Relaxed structures: amorphous Ge33Te45Se22

A learned potential made each cell by melting and quenching, and DFT then relaxed it at 0 K.

A cell of the glass, with its volume free (33 Ge, 22 Se and 45 Te atoms), relaxed in r2SCAN+rVV10:
100
Lattice="14.7132 0 0 0 14.7132 0 0 0 14.7132" pbc="T T T"
Se 4.909 2.358 0.014
Te 11.419 6.537 0.046
Se 11.274 14.328 0.008
Te 1.681 6.055 0.318
Se 7.257 5.627 0.43
Te 14.437 12.12 0.725
Te 9.014 10.77 0.908
Te 7.432 0.102 1.133
Ge 5.882 12.46 1.209
Ge 13.968 4.35 1.427
Ge 9.589 13.321 1.365
Se 3.626 13.487 1.463
Ge 9.349 5.092 1.712
Te 5.554 8.627 1.759
Ge 12.107 0.259 2.156
Te 11.246 9.719 2.155
Se 1.236 2.851 2.287
Se 14.345 8.607 2.261
Te 14.652 14.393 2.269
Ge 1.603 7.312 2.596
Te 11.908 2.741 2.891
Ge 0.264 10.829 2.931
Se 4.588 4.78 3.094
Ge 3.408 8.887 3.188
Se 8.401 6.918 3.447
Se 4.739 1.048 3.533
Se 10.499 13.761 3.504
Te 8.268 2.94 3.645
Se 2.524 11.052 3.663
Te 6.925 12.386 3.846
Ge 2.485 4.087 3.968
Ge 10.464 7.973 3.987
Ge 5.777 3.063 4.202
Te 12.347 6.153 4.228
Se 1.191 5.988 4.508
Te 14.391 2.283 4.563
Te 13.314 11.619 4.813
Ge 9.209 4.981 5.128
Ge 5.741 14.295 5.125
Se 4.449 8.103 5.159
Te 2.253 2.655 6.116
Se 0.522 8.814 6.207
Te 10.534 9.271 6.238
Se 3.81 13.416 6.199
Te 0.331 12.995 6.414
Te 7.102 10.614 6.578
Ge 12.073 5.474 6.755
Ge 2.738 8.313 6.777
Te 7.279 0.921 6.925
Te 12.719 1.202 6.886
Te 5.476 3.27 6.858
Te 10.758 3.227 7.218
Te 7.548 5.229 7.257
Ge 4.911 11.751 7.485
Te 10.196 7.057 7.843
Te 14.359 5.598 7.958
Ge 0.509 10.747 7.976
Te 9.348 13.436 8.135
Se 3.171 10.206 8.213
Te 3.251 6.208 8.321
Te 7.554 9.287 9.017
Se 12.769 10.632 9.002
Te 1.558 0.728 9.088
Ge 13.828 1.594 9.259
Ge 6.985 14.42 9.504
Te 10.049 10.814 9.681
Se 5.123 12.518 9.708
Ge 13.88 3.986 9.942
Te 8.584 2.264 10.096
Te 5.248 6.797 10.179
Ge 10.024 0.145 10.293
Ge 5.148 9.816 10.415
Te 4.855 2.376 10.617
Te 11.635 4.824 10.93
Te 12.541 0.154 11.027
Te 1.205 12.124 10.986
Te 0.566 8.179 11.115
Ge 13.935 10.465 11.054
Ge 2.33 1.961 11.3
Te 1.342 4.373 11.311
Te 10.789 8.671 11.548
Ge 2.6 9.929 11.597
Se 8.5 5.928 11.709
Te 8.916 13.16 12.047
Te 4.018 6.34 12.713
Ge 6.34 2.415 12.767
Te 6.557 9.735 12.782
Se 5.242 13.599 12.855
Te 12.213 10.536 13.038
Ge 7.281 0.139 13.176
Ge 7.927 4.273 13.306
Te 1.518 0.701 13.457
Ge 11.683 4.284 13.482
Ge 8.887 7.615 13.553
Ge 4.611 8.571 14.038
Se 9.751 2.919 14.072
Se 13.59 3.021 14.063
Ge 0.297 8.333 14.068
Ge 3.897 0.202 14.32
Te 2.47 10.093 14.356

A cell of the glass, with its volume free (33 Ge, 22 Se and 45 Te atoms), relaxed in r2SCAN+rVV10:
100
Lattice="14.841 0 0 0 14.841 0 0 0 14.841" pbc="T T T"
Te 8.874 11.648 0.137
Te 13.301 4.821 0.338
Se 0.147 0.853 0.599
Te 14.716 8.402 0.602
Ge 2.376 9.503 0.803
Ge 2.426 1.438 1.08
Te 11.457 2.852 1.126
Te 9.245 7.948 1.259
Se 7.379 3.438 1.407
Ge 8.836 1.349 1.558
Te 2.759 3.974 1.707
Te 6.88 14.206 1.696
Ge 5.587 8.175 1.927
Te 3.194 7.32 2.232
Te 5.275 10.802 2.213
Te 13.765 12.586 2.286
Te 11.625 7.025 2.439
Te 1.625 10.972 2.963
Te 11.319 13.949 3.015
Se 2.886 0.31 3.15
Te 7.456 6.872 3.243
Te 14.817 4.397 3.286
Ge 5.251 0.619 3.379
Ge 6.478 2.823 3.583
Se 10.77 10.135 3.982
Ge 13.065 10.821 4.07
Te 8.836 1.738 4.281
Ge 8.18 13.743 4.282
Te 0.143 9.085 4.36
Te 10.428 5.886 4.686
Te 5.541 4.799 4.818
Se 7.572 10.711 4.97
Te 12.756 4.415 5.36
Ge 11.892 13.691 5.546
Te 1.164 3.372 5.594
Te 5.697 14.107 5.586
Se 2.854 7.12 5.806
Ge 9.737 10.982 5.939
Se 13.071 0.79 6.206
Se 13.298 11.879 6.159
Se 4.098 10.535 6.252
Se 1.657 13.933 6.725
Se 9.84 13.28 6.753
Ge 1.33 5.61 6.902
Ge 6.356 9.916 6.919
Ge 6.549 1.592 6.973
Te 13.808 6.726 6.964
Te 7.273 7.492 7.28
Te 4.053 2.515 7.467
Ge 2.952 8.829 7.478
Se 10.397 9.53 7.697
Ge 14.486 14.588 7.856
Ge 4.938 6.16 8.04
Te 8.184 4.234 8.105
Ge 2.774 0.433 8.362
Te 0.448 9.026 8.472
Te 11.776 2.759 8.621
Se 6.984 11.507 8.627
Se 13.331 12.971 9.101
Se 6.747 0.656 9.24
Te 2.184 5.068 9.298
Se 4.368 8.305 9.278
Ge 8.976 10.447 9.368
Te 0.655 1.518 9.463
Te 4.342 13.699 9.764
Te 10.395 0.767 9.946
Ge 10.087 4.248 9.894
Te 2.133 11.874 9.94
Se 10.956 6.485 10.037
Te 6.348 4.867 10.114
Ge 1.103 7.215 10.331
Ge 5.25 2.266 10.43
Te 9.997 12.195 11.005
Te 7.82 8.715 11.135
Ge 14.736 13.323 11.15
Ge 12.27 14.602 11.742
Te 13.985 6.423 11.867
Ge 9.849 7.163 11.993
Te 2.842 8.12 12.132
Se 13.008 2.291 12.185
Ge 9.326 3.455 12.175
Te 13.987 10.921 12.179
Ge 1.759 10.811 12.41
Te 7.209 1.933 12.616
Se 1.608 3.248 12.668
Ge 9.424 10.371 12.762
Te 5.257 12.224 12.838
Te 4.755 5.361 13.104
Se 11.212 8.753 13.099
Ge 10.972 2.134 13.513
Se 9.169 5.466 13.499
Ge 0.946 6.975 13.656
Se 10.633 14.66 13.665
Te 2.804 12.799 13.946
Ge 14.557 2.748 14.009
Te 4.122 0.683 14.15
Ge 2.388 4.961 14.12
Te 6.307 8.299 14.199
Ge 5.527 3.063 14.434
Ge 6.41 10.843 14.738

A cell of the glass, with its volume free (33 Ge, 22 Se and 45 Te atoms), relaxed in r2SCAN+rVV10:
100
Lattice="14.7201 0 0 0 14.7201 0 0 0 14.7201" pbc="T T T"
Se 6.454 3.451 0.066
Te 13.097 7.673 0.105
Te 2.668 3.276 0.202
Ge 7.251 5.838 0.397
Ge 14.67 0.222 0.582
Ge 0.255 2.644 0.994
Se 10.542 12.223 1.027
Te 4.574 14.52 1.222
Te 0.784 7.722 1.447
Ge 6.899 13.516 1.587
Ge 10.549 4.544 1.842
Se 11.14 2.235 1.855
Te 4.456 6.772 2.027
Ge 0.088 10.18 2.089
Ge 6.861 2.868 2.298
Ge 3.487 4.39 2.389
Ge 11.9 7.993 2.424
Se 9.562 8.481 2.449
Ge 9.533 10.871 2.617
Ge 0.353 13.948 2.825
Te 6.875 11.164 2.916
Te 8.343 0.525 3.047
Te 8.376 4.726 3.275
Te 1.753 11.772 3.312
Ge 0.39 2.819 3.471
Te 12.141 5.701 3.6
Se 12.912 9.821 3.554
Se 1.836 0.911 3.69
Se 4.952 3.032 3.715
Se 12.957 13.908 3.94
Se 1.749 4.696 3.981
Se 4.858 13.927 4.724
Se 10.103 11.697 4.78
Te 6.216 7.275 5.178
Se 0.964 8.035 5.195
Ge 6.942 0.123 5.272
Te 13.386 2.994 5.467
Ge 7.893 11.002 5.612
Ge 13.452 0.398 5.945
Te 9.969 2.709 6.047
Te 4.456 9.885 6.26
Te 8.529 6.461 6.362
Ge 11.303 8.879 6.363
Te 7.218 2.413 6.502
Te 4.084 5.644 6.53
Ge 2.759 7.956 6.712
Se 7.975 13.266 6.86
Ge 3.878 14.168 7.064
Ge 14.391 8.406 7.193
Te 13.223 10.676 7.225
Te 0.939 14.586 7.154
Se 12.601 6.897 7.279
Se 4.217 2.048 7.524
Te 2.525 11.458 7.493
Te 11.678 14.017 7.543
Te 1.373 4.564 7.947
Se 9.765 9.646 8.439
Ge 6.073 13.608 8.487
Te 10.778 3.223 8.647
Ge 8.272 7.696 8.62
Ge 1.845 1.949 8.739
Se 1.535 8.13 8.75
Ge 4.986 6.009 9.144
Se 5.969 8.185 9.154
Te 6.946 4.348 9.411
Ge 11.794 0.955 9.51
Ge 5.253 2.397 9.658
Te 6.041 11.464 10.035
Ge 3.446 11.627 10.022
Ge 2.743 5.148 10.136
Te 14.546 12.121 10.199
Te 7.106 0.626 10.251
Te 3.141 14.275 10.305
Te 14.108 1.758 10.597
Te 9.486 6.431 10.567
Ge 10.561 8.783 10.638
Te 13.448 5.858 10.657
Te 13.102 8.737 11.042
Se 3.567 3.117 11.212
Ge 0.688 14.298 11.341
Te 10.321 0.034 11.464
Te 12.085 11.728 11.5
Te 9.148 10.631 11.915
Te 2.08 10.568 12.048
Te 1.071 5.912 12.071
Ge 5.87 8.88 12.371
Te 10.007 2.659 12.553
Te 5.634 6.204 12.774
Te 5.528 14.452 13.24
Te 1.871 14.349 13.66
Te 7.98 9.28 13.984
Se 7.864 13.637 14.147
Se 12.64 14.636 14.083
Se 13.588 3.779 14.164
Te 10.033 5.493 14.209
Ge 3.353 7.018 14.237
Te 3.924 9.731 14.161
Ge 11.8 10.477 14.156
Ge 11.859 2.157 14.301
Te 14.272 11.427 14.646

A cell of the glass, with its volume free (33 Ge, 22 Se and 45 Te atoms), relaxed in r2SCAN+rVV10:
100
Lattice="14.7223 0 0 0 14.7223 0 0 0 14.7223" pbc="T T T"
Te 6.815 4.871 0.117
Ge 10.41 12.717 0.172
Se 3.785 1.12 0.28
Te 7.895 13.462 0.378
Se 10.407 7.035 0.454
Se 13.453 6.004 1.154
Se 10.396 10.594 1.28
Ge 2.328 14.287 1.321
Ge 1.078 6.315 1.452
Se 11.575 14.344 1.473
Ge 0.625 2.895 1.633
Se 4.922 8.224 1.649
Ge 9.089 0.576 2.011
Ge 6.42 6.406 2.131
Ge 13.935 9.376 2.175
Te 13.032 3.771 2.34
Se 2.159 4.504 2.526
Se 1.388 8.424 2.533
Se 6.258 1.211 2.645
Te 3.892 12.784 2.737
Te 14.514 11.847 2.84
Te 0.858 0.801 3.084
Te 9.6 3.338 3.206
Te 8.475 7.737 3.173
Ge 11.536 12.851 3.628
Se 12.225 8.797 3.693
Ge 7.13 2.978 4.021
Te 8.782 13.58 4.034
Te 5.42 4.967 4.086
Ge 4.777 0.046 4.208
Ge 13.057 6.719 4.752
Te 12.603 0.331 4.965
Se 5.114 9.797 5.019
Se 3.502 1.789 5.169
Te 10.462 5.387 5.169
Ge 7.167 8.62 5.267
Ge 14.685 11.657 5.493
Ge 9.665 0.818 5.697
Te 3.628 7.79 5.951
Te 0.992 9.187 6.183
Ge 3.352 11.855 6.173
Se 8.786 10.045 6.272
Se 1.287 13.403 6.332
Te 5.588 13.506 6.366
Te 7.307 2.336 6.495
Te 1.829 4.95 6.508
Te 12.248 3.789 6.732
Te 6.464 6.492 6.685
Te 12.415 11.371 6.751
Te 12.051 7.829 6.982
Ge 4.819 1.418 7.26
Ge 12.016 13.882 7.252
Se 9.688 13.926 7.688
Ge 0.128 1.783 8.044
Te 4.156 4.389 8.085
Te 10.266 2.521 8.473
Ge 0.401 5.805 8.594
Ge 8.167 9.985 8.591
Se 3.6 11.175 8.583
Ge 1.644 9.856 8.708
Ge 12.551 6.001 8.806
Te 2.404 0.511 8.977
Te 6.542 8.044 9.099
Se 7.181 12.043 9.267
Te 13.326 14.664 9.438
Te 10.545 9.725 9.679
Te 7.527 1.435 9.761
Ge 2.798 2.953 9.799
Te 9.61 4.927 9.766
Te 2.217 7.486 9.844
Se 0.468 3.653 9.948
Te 6.944 4.084 10.295
Te 14.675 10.822 10.388
Ge 10.844 0.649 10.565
Te 12.972 7.636 11.189
Ge 4.164 9.605 11.232
Ge 6.06 11.325 11.251
Se 9 6.96 11.879
Te 4.007 3.263 12.034
Ge 0.723 8.667 12.009
Te 1.539 14.154 11.992
Te 5.244 13.69 12.101
Te 12.763 5.044 12.246
Ge 10.188 10.296 12.203
Te 5.295 7.281 12.282
Te 7.701 0.147 12.483
Te 11.47 12.574 12.53
Te 11.741 1.854 12.833
Te 7.758 10.505 13.118
Ge 2.343 1.635 13.215
Ge 10.413 5.57 13.215
Te 3.135 10.344 13.709
Te 9.506 3.207 13.889
Ge 7.589 7.526 13.877
Se 0.421 2.807 13.986
Se 2.064 6.324 14.001
Ge 3.797 7.929 14.29
Ge 11.208 9.126 14.265
Se 13.61 9.164 14.492
Te 0.529 13.271 14.455

A cell of the glass, with its volume free (33 Ge, 22 Se and 45 Te atoms), relaxed in r2SCAN+rVV10:
100
Lattice="14.8075 0 0 0 14.8075 0 0 0 14.8075" pbc="T T T"
Ge 3.741 1.261 0.09
Te 10.128 13.53 0.075
Se 7.094 5.739 0.339
Ge 11.294 11.166 0.327
Se 1.628 2.284 0.384
Te 3.098 7.042 0.565
Te 8.593 1.987 0.671
Te 11.266 4.423 0.669
Ge 14.801 12.336 0.876
Se 9.849 9.53 1.234
Ge 6.966 0.101 1.354
Ge 5.571 7.014 1.732
Ge 10.965 7.291 1.686
Ge 1.982 9.151 1.967
Se 4.787 0.666 2.129
Se 12.854 11.662 2.082
Te 4.418 10.836 2.179
Ge 0.922 1.085 2.338
Te 13.567 7.888 2.366
Ge 6.643 9.264 2.419
Te 13.135 1.255 2.523
Te 1.628 13.367 2.593
Ge 2.375 5.23 2.7
Te 14.324 5.273 2.96
Te 9.121 2.701 3.311
Se 7.521 13.625 3.292
Te 5.664 5.117 3.573
Se 1.96 2.363 4.091
Te 9.671 6.944 4.113
Se 2.369 7.128 4.388
Ge 8.899 0.341 4.458
Se 11.063 14.165 4.547
Se 9.338 10.759 4.632
Ge 4.467 10.697 4.846
Se 5.983 8.799 5.115
Ge 4.557 6.821 5.182
Se 12.912 9.463 5.234
Ge 10.564 8.904 5.503
Te 14.637 2.023 5.671
Ge 0.086 4.962 5.741
Se 2.657 14.152 5.678
Te 2.108 10.086 5.819
Ge 10.514 12.325 5.927
Te 5.485 1.565 6.032
Se 14.159 13.136 5.968
Se 5.94 12.084 6.143
Te 8.842 3.645 6.362
Ge 7.961 1.2 6.647
Ge 12.687 11.396 6.603
Te 12.384 5.544 6.791
Ge 1.479 12.421 6.797
Ge 4.706 14.03 6.816
Te 12.04 1.2 7.406
Te 0.395 7.563 7.465
Te 4.603 5.757 7.551
Ge 11.031 3.559 7.804
Te 1.536 2.548 7.919
Te 8.605 6.585 8.062
Te 9.123 12.598 8.107
Te 10.458 8.633 8.166
Ge 2.609 7 8.736
Se 12.871 11.008 8.933
Ge 1.874 13.188 9.128
Te 8.168 0.569 9.184
Ge 14.14 5.679 9.157
Ge 0.711 0.563 9.422
Te 4.412 13.68 9.383
Se 2.957 9.27 9.488
Ge 13.11 1.014 9.78
Te 7.033 10.075 9.813
Te 4.416 3.127 9.892
Ge 11.059 12.264 9.91
Te 7.176 3.052 10.258
Te 10.604 4.056 10.337
Ge 7.715 7.598 10.266
Te 1.937 5.561 10.812
Te 13.139 7.613 10.771
Ge 4.825 9.221 10.928
Te 13.081 3.216 11.28
Te 1.294 11.842 11.267
Te 11.672 14.332 11.321
Te 5.452 6.635 11.392
Se 1.394 1.294 11.604
Te 10.068 10.589 11.655
Ge 5.322 1.406 11.778
Se 9.153 7.093 12.142
Ge 0.727 7.635 12.139
Ge 1.423 13.999 12.729
Te 12.478 10.279 12.973
Te 4.353 10.287 13.239
Te 12.258 5.993 13.251
Ge 7.143 7.305 13.421
Se 4.951 2.884 13.735
Se 3.545 13.917 13.816
Te 0.115 5.633 13.897
Te 7.475 13.336 14.069
Se 14.247 13.993 14.063
Te 6.954 9.833 14.177
Te 0.972 10.271 14.446
Te 12.77 2.175 14.734

A cell of the glass, with its volume free (33 Ge, 22 Se and 45 Te atoms), relaxed in r2SCAN+rVV10:
100
Lattice="14.7574 0 0 0 14.7574 0 0 0 14.7574" pbc="T T T"
Ge 2.654 8.598 0.211
Se 3.268 12.063 0.314
Te 7.652 10.413 0.467
Te 10.26 11.225 0.49
Se 13.67 3.378 0.723
Ge 1.39 10.649 0.66
Se 4.96 8.714 0.841
Te 14.742 14.177 0.753
Se 10.262 4.743 0.874
Ge 11.41 2.657 1.129
Ge 7.084 3.519 1.318
Se 2.411 2.742 1.435
Se 4.914 4.846 1.53
Te 5.817 1.009 1.594
Te 1.527 6.691 1.648
Ge 10.151 13.568 1.676
Ge 0.229 1.739 1.842
Se 12.474 8.079 1.839
Ge 5.444 6.986 2.467
Se 12.279 13.399 2.719
Te 7.955 7.445 2.864
Ge 14.564 8.357 2.888
Te 0.774 10.739 3.155
Te 5.295 11.851 3.172
Ge 9.886 4.328 3.258
Se 11.037 2.228 3.41
Ge 4.11 2.355 3.431
Se 8.502 13.6 3.513
Se 2.77 0.206 4.343
Te 14.627 1.738 4.4
Te 3.884 7.334 4.488
Ge 7.445 10.799 4.455
Te 14.209 4.501 4.603
Se 10.743 6.091 4.748
Te 7.714 3.675 4.757
Ge 11.717 12.679 4.921
Te 10.897 10.216 5.011
Ge 4.442 13.34 5.03
Ge 8.378 6.202 5.132
Se 14.017 7.637 5.113
Te 9.817 14.341 5.581
Te 5.65 9.02 5.851
Te 14.018 13.022 6.072
Te 3.112 3.891 6.247
Te 1.075 9.032 6.302
Te 5.887 0.265 6.413
Ge 3.464 1.359 6.531
Te 2.958 11.957 6.707
Te 11.415 2.832 6.875
Te 7.333 11.749 7.039
Te 13.794 4.277 7.287
Te 7.548 7.478 7.285
Ge 14.103 10.705 7.3
Ge 5.012 5.544 7.44
Ge 11.74 10.058 7.474
Te 6.602 3.388 7.748
Te 1.75 0.512 8.269
Ge 5.01 11.539 8.296
Te 11.101 7.851 8.63
Se 10.926 11.868 8.83
Se 13.206 0.223 8.891
Te 9.196 0.324 9.072
Ge 10.236 2.685 9.199
Te 8.463 4.622 9.384
Te 1.032 6.854 9.481
Te 4.574 9.277 9.501
Te 0.181 11.189 9.691
Se 5.152 13.432 9.672
Se 4.679 5.754 9.93
Ge 12.87 12.828 9.862
Ge 2.107 2.389 10.096
Ge 2.538 4.884 10.292
Se 4.316 1.695 10.755
Ge 12.218 8.997 10.882
Te 13.452 6.482 10.972
Ge 13.085 0.968 11.158
Te 7.622 0.712 11.251
Se 8.069 11.485 11.278
Te 11.445 2.996 11.479
Te 7.721 7.57 11.669
Ge 4.285 12.609 11.715
Te 1.822 13.494 11.806
Ge 4.581 10.135 11.976
Se 12.358 13.58 12.063
Te 0.421 2.268 12.165
Se 2.792 8.594 12.563
Ge 7.01 9.934 12.675
Ge 4.453 2.841 12.813
Te 2.713 4.761 12.949
Ge 8.04 13.366 12.93
Te 10.767 8.037 13.019
Te 7.014 3.64 13.204
Se 5.54 13.714 13.433
Te 14.62 6.472 13.569
Te 14.143 10.774 13.747
Te 6.305 6.298 13.764
Ge 13.034 8.449 14.301
Ge 2.248 14.087 14.272
Te 10.257 0.693 14.57
Ge 3.803 1.275 14.68
